Relaxed structures from a DFT study of gaseous TeOCl2; name: dichlorooxotellurium

They can include metastable forms and fragments. An ion may have rearranged or come apart. Learned potentials proposed many of the starting structures.

The neutral form of TeOCl2 (2 Cl, 1 O and 1 Te atoms, singlet), relaxed in ωB97X-D3(BJ):
4
pbc="F F F"
Te -0.505 -0.156 -0.539
O 0.93 -1.023 -1.077
Cl 0.288 1.974 -0.066
Cl -0.714 -0.794 1.682

The cation of TeOCl2 (2 Cl, 1 O and 1 Te atoms, charge +1, doublet), relaxed in ωB97X-D3(BJ):
4
pbc="F F F"
Te -0.453 -0.22 -0.591
O 1.313 -0.911 -0.676
Cl 0.064 1.928 -0.249
Cl -0.924 -0.797 1.516

The anion of TeOCl2 (2 Cl, 1 O and 1 Te atoms, charge -1, doublet), relaxed in ωB97X-D3(BJ):
4
pbc="F F F"
Te -0.312 0.042 0.011
O 1.468 -0.198 -0.052
Cl -0.267 1.924 1.754
Cl -0.889 -1.768 -1.713
